Relaxed surfaces of PdAu (I41/amd)

Miller indices refer to the conventional cell with roughly a = 4.0 Å, c = 8.0 Å. A slab's termination, or an adsorbate's site, needn't be the most stable one. Unless it was free, the lattice is the bulk crystal's, which may come from another functional.

A (112) slab (14 Au and 14 Pd atoms), relaxed in r2SCAN:
28
Lattice="4.929 0 0 0 5.6647 0 0 0 28.1882" pbc="T T F"
Au 4.928 2.827 7.095
Au 2.464 4.254 7.095
Pd 2.474 1.417 7.169
Pd 0.01 5.664 7.169
Au 0.837 1.42 9.461
Pd 3.308 2.837 9.454
Pd 0.843 4.244 9.454
Au 3.302 5.661 9.461
Pd 1.674 0 11.778
Pd 4.138 1.416 11.778
Au 1.677 2.833 11.774
Au 4.141 4.248 11.774
Au 0.046 0 14.094
Au 2.511 1.416 14.094
Pd 0.046 2.833 14.094
Pd 2.511 4.247 14.094
Pd 3.348 0 16.411
Pd 0.884 1.416 16.411
Au 3.345 2.833 16.414
Au 0.881 4.248 16.414
Au 4.185 1.42 18.727
Pd 1.714 2.837 18.734
Pd 4.179 4.244 18.734
Au 1.72 5.661 18.727
Pd 2.548 1.417 21.019
Pd 0.083 5.664 21.019
Au 0.094 2.827 21.093
Au 2.558 4.254 21.093

A (001) slab (8 Au and 8 Pd atoms), relaxed in r2SCAN:
16
Lattice="4.0055 0 0 0 4.0055 0 0 0 28.3991" pbc="T T F"
Au 2.003 2.003 7.136
Pd 0 0 7.205
Au 2.003 0 9.166
Pd 0 2.003 9.167
Au 0 0 11.181
Pd 2.003 2.003 11.179
Pd 2.003 0 13.191
Au 0 2.003 13.194
Pd 0 0 15.208
Au 2.003 2.003 15.205
Au 2.003 0 17.218
Pd 0 2.003 17.22
Au 0 0 19.233
Pd 2.003 2.003 19.232
Pd 2.003 0 21.194
Au 0 2.003 21.263

A (111) slab (16 Au and 16 Pd atoms), relaxed in r2SCAN:
32
Lattice="5.6647 0 0 -2.8323 8.5508 0 0 0 24.3017" pbc="T T F"
Au -0.028 8.446 7.225
Pd 2.818 8.432 7.278
Au -1.438 6.101 7.788
Pd 1.398 6.134 7.88
Au 0.005 3.799 8.402
Pd 2.816 3.835 8.5
Au 4.235 1.49 9.032
Pd 1.409 1.48 9.083
Pd -0.006 7.63 9.854
Au 2.827 7.619 9.86
Pd -1.413 5.234 10.489
Au 1.409 5.228 10.516
Pd -0.006 2.861 11.105
Au 2.833 2.862 11.142
Au 1.416 0.509 11.807
Pd 4.244 0.51 11.801
Au 0 6.662 12.495
Pd 2.837 6.661 12.501
Au -1.417 4.308 13.159
Pd 1.422 4.309 13.197
Au 0.008 1.942 13.786
Pd 2.829 1.936 13.813
Pd -1.41 8.091 14.448
Au 1.421 8.102 14.442
Pd 0.007 5.69 15.219
Au 2.846 5.68 15.27
Pd 4.265 3.335 15.802
Au 1.411 3.371 15.9
Pd 0.018 1.036 16.421
Au 2.854 1.07 16.514
Pd 1.43 7.289 17.024
Au -1.388 7.275 17.076

A (213) slab (14 Au and 14 Pd atoms), relaxed in r2SCAN:
28
Lattice="4.929 0 0 1.6275 8.8075 0 0 0 24.3434" pbc="T T F"
Au 0.829 0.866 7.26
Pd 3.297 2.159 7.627
Pd 0.843 3.53 7.949
Au 3.296 4.878 8.215
Au 5.755 6.229 8.553
Pd 3.283 7.571 8.93
Pd 4.097 0.082 9.324
Au 1.677 1.488 9.808
Au 4.15 2.877 10.155
Pd 1.685 4.257 10.511
Pd 4.14 5.623 10.847
Au 1.672 6.972 11.217
Au 4.139 8.322 11.602
Pd 4.969 0.89 11.981
Pd 2.518 2.28 12.363
Au 4.975 3.657 12.741
Au 2.513 5.006 13.126
Pd 4.974 6.355 13.497
Pd 2.5 7.721 13.833
Au 3.337 0.294 14.189
Au 0.881 1.683 14.535
Pd 3.389 3.088 15.019
Pd 0.902 4.407 15.414
Au 3.36 5.75 15.79
Au 5.818 7.101 16.128
Pd 3.342 8.448 16.395
Pd 4.19 1.012 16.716
Au 1.729 2.305 17.083
